Relaxed point defects in Cd2AgInS4 (Pmn21)

Each is one defect in a periodic cell, named by the atoms that it adds and removes. Nearby atoms may have rearranged, and its site needn't be the most stable one. Unless it was free, the lattice is the bulk crystal's, which may come from another functional.

Ag in place of one Cd atom (Ag13Cd23In12S48, charge -1), relaxed in r2SCAN+rVV10:
96
Lattice="8.2771 7.0855 -6.7271 -8.2771 7.0855 -6.7271 0 14.1711 6.7271" pbc="T T T"
S -0.012 13.056 -10.902
Cd -2.064 11.822 -10.072
Cd 2.052 11.83 -10.097
In 0.033 15.401 -10.103
S -4.168 8.211 -7.551
S -0.004 8.325 -7.625
S -0.01 15.394 -7.619
S -2.098 18.925 -7.552
S 0 22.491 -7.628
S 4.135 8.205 -7.543
S -2.105 11.831 -7.536
S 2.095 11.838 -7.549
S -4.131 15.292 -7.54
S 4.141 15.28 -7.536
S 2.095 18.929 -7.544
In -4.18 12.937 -6.757
Cd -2.134 9.411 -6.74
Cd 2.078 9.436 -6.723
Cd 6.241 9.412 -6.739
Ag -6.206 9.466 -6.688
In 4.141 12.95 -6.735
Ag -0.01 13.019 -6.715
Cd -2.08 16.521 -6.724
Cd 2.071 16.52 -6.745
Ag -0.001 20.114 -6.711
Ag 0.004 27.217 -6.716
S -4.135 5.84 -4.27
S 4.134 5.846 -4.274
S -4.148 12.945 -4.276
S 4.138 12.935 -4.264
S -4.143 20.022 -4.273
S 4.141 20.021 -4.265
S 0.001 5.965 -4.188
S -6.221 9.408 -4.168
S -2.04 9.414 -4.186
S 2.039 9.414 -4.181
S 6.237 9.407 -4.187
S -0.004 13.053 -4.176
S -6.242 16.512 -4.184
S -2.043 16.51 -4.181
S 2.036 16.507 -4.195
S 6.236 16.508 -4.18
S -0.005 20.144 -4.176
S -2.049 23.588 -4.185
S 2.034 23.588 -4.18
Cd -2.058 4.727 -3.361
Ag -4.147 8.221 -3.356
Ag 4.141 8.22 -3.35
In -0.007 8.29 -3.374
Cd -6.216 11.777 -3.377
Cd -2.079 11.816 -3.376
Cd 2.056 11.815 -3.362
Cd 6.225 11.803 -3.372
Ag -4.146 15.311 -3.358
Ag 4.132 15.315 -3.358
In -0.002 15.384 -3.378
Cd 2.056 18.905 -3.362
Cd 6.231 18.913 -3.358
Ag 4.139 22.403 -3.354
In -0.009 22.474 -3.361
Cd 2.06 4.726 -3.32
Cd -6.226 18.914 -3.346
Cd -2.066 18.91 -3.348
Ag -4.156 22.397 -3.333
S 0.019 1.228 -0.891
S -0.008 8.327 -0.904
S 0 15.401 -0.914
S -2.1 4.747 -0.818
S 2.076 4.755 -0.819
S -2.101 11.84 -0.828
S 2.096 11.833 -0.822
S -4.139 15.283 -0.818
S 4.131 15.284 -0.821
S -6.172 18.921 -0.811
S -2.099 18.911 -0.818
S 2.098 18.922 -0.825
S 6.178 18.918 -0.819
Ag 0.007 5.939 0.007
Cd -2.085 9.44 0.004
Cd 2.084 9.425 0
In -4.142 12.956 -0.007
Ag -0.002 13.028 0.009
In 4.137 12.955 -0.01
Cd -6.193 16.529 0.006
Cd -2.079 16.522 0.006
Cd 2.072 16.524 0.014
Cd 6.192 16.522 0.005
In 4.14 20.049 -0.01
In -4.133 20.092 -0.02
Ag -0.007 20.114 0.005
S 0.002 5.971 2.549
S 0.002 13.06 2.536
S -2.038 16.499 2.536
S 2.027 16.503 2.537
In 0 8.294 3.357
In -0.004 15.382 3.406
